Relaxed surfaces of Ti2Te3 (R-3)

Miller indices refer to the conventional cell with roughly a = 6.7 Å, c = 19.2 Å. A slab's termination, or an adsorbate's site, needn't be the most stable one. Unless it was free, the lattice is the bulk crystal's, which may come from another functional.

A (2-1-16) slab (24 Te and 16 Ti atoms, net moment 6.7 μB), relaxed in RPBE:
40
Lattice="10.2036 0 0 -4.6046 10.9429 0 0 0 22.6968" pbc="T T F"
Te 1.055 6.803 7.274
Te -0.523 10.561 7.316
Te 2.561 3.23 7.36
Te 9.163 1.719 7.639
Te 6.305 9.024 7.873
Te 7.675 5.372 7.995
Ti 1.554 0.811 8.129
Ti 0.116 4.33 8.117
Ti -1.374 7.857 8.109
Ti 6.532 0.634 8.151
Te 4.081 5.974 9.678
Te 2.622 9.541 9.74
Te 5.589 2.485 9.808
Ti 6.677 7.132 9.92
Ti 1.5 6.95 10.068
Ti 0.105 10.754 10.142
Ti 2.899 3.437 10.2
Te 1.998 0.783 10.748
Te -1.033 8.145 10.749
Te 0.347 4.477 10.773
Te 8.621 1.488 11.948
Te 7.241 5.156 11.923
Te 5.589 8.851 11.949
Ti 4.689 6.196 12.497
Ti 6.088 2.683 12.629
Ti 2.879 9.822 12.555
Ti 0.911 2.501 12.777
Te 1.999 7.148 12.888
Te 4.966 0.092 12.957
Te 3.507 3.659 13.019
Ti 1.056 8.999 14.546
Ti 8.962 1.776 14.588
Ti 7.472 5.303 14.58
Ti 6.034 8.822 14.568
Te -0.087 4.261 14.702
Te 1.283 0.609 14.824
Te -1.575 7.914 15.058
Te 5.027 6.403 15.337
Te 6.533 2.83 15.422
Te 3.506 10.015 15.381

A (2-1-16) slab with H added as an adsorbate (1 H, 24 Te and 16 Ti atoms, net moment 5.3 μB), relaxed in RPBE with the first 20 atoms held:
41
Lattice="10.2036 0 0 -4.6046 10.9429 0 0 0 22.6968" pbc="T T F"
Te 1.055 6.803 6.024
Te 2.561 3.23 6.11
Te -0.523 10.561 6.066
Te 9.163 1.719 6.389
Te 6.305 9.024 6.623
Te 7.675 5.372 6.745
Ti 6.532 0.634 6.901
Ti 1.554 0.811 6.879
Ti 0.116 4.33 6.867
Ti -1.374 7.857 6.859
Te 4.081 5.974 8.428
Te 2.622 9.541 8.49
Te 5.589 2.485 8.558
Ti 6.677 7.132 8.67
Ti 1.5 6.95 8.818
Ti 2.899 3.437 8.95
Ti 0.105 10.754 8.892
Te 1.998 0.783 9.498
Te 0.347 4.477 9.523
Te -1.033 8.145 9.499
Te 8.627 1.498 10.664
Te 7.237 5.151 10.659
Te 5.596 8.855 10.672
Ti 4.679 6.186 11.244
Ti 2.936 9.839 11.276
Ti 6.081 2.683 11.38
Ti 0.912 2.507 11.52
Te 5.006 0.068 11.718
Te 2.008 7.177 11.653
Te 3.504 3.654 11.774
Ti 8.963 1.753 13.309
Ti 7.453 5.265 13.312
Ti 5.957 8.859 13.289
Ti 0.938 8.94 13.406
Te -0.104 4.254 13.45
Te 1.295 0.609 13.553
Te -1.663 7.894 13.689
Te 5.028 6.409 14.077
Te 3.491 10.036 14.073
Te 6.533 2.802 14.17
H 1.03 8.868 15.118

A (2-1-16) slab with H added as an adsorbate (1 H, 24 Te and 16 Ti atoms, net moment 6.6 μB), relaxed in RPBE with the first 20 atoms held:
41
Lattice="10.2036 0 0 -4.6046 10.9429 0 0 0 22.6968" pbc="T T F"
Te 1.055 6.803 6.024
Te 2.561 3.23 6.11
Te -0.523 10.561 6.066
Te 9.163 1.719 6.389
Te 6.305 9.024 6.623
Te 7.675 5.372 6.745
Ti 6.532 0.634 6.901
Ti 1.554 0.811 6.879
Ti 0.116 4.33 6.867
Ti -1.374 7.857 6.859
Te 4.081 5.974 8.428
Te 2.622 9.541 8.49
Te 5.589 2.485 8.558
Ti 6.677 7.132 8.67
Ti 1.5 6.95 8.818
Ti 2.899 3.437 8.95
Ti 0.105 10.754 8.892
Te 1.998 0.783 9.498
Te 0.347 4.477 9.523
Te -1.033 8.145 9.499
Te 7.404 5.189 10.545
Te 8.523 1.503 10.741
Te 5.546 8.739 10.748
Ti 2.836 9.788 11.282
Ti 4.828 5.965 11.392
Ti 0.819 2.457 11.534
Ti 6.048 2.938 11.51
Te 2.07 7.113 11.62
Te 5.007 0.18 11.677
Te 3.38 3.6 11.816
H 5.732 4.604 12.417
Ti 1.012 8.996 13.208
Ti 7.316 5.227 13.256
Ti 6.02 8.79 13.337
Ti 8.898 1.769 13.376
Te -0.173 4.247 13.437
Te 1.204 0.592 13.609
Te -1.617 7.876 13.711
Te 3.445 9.989 14.113
Te 4.984 6.448 14.233
Te 6.499 2.772 14.311
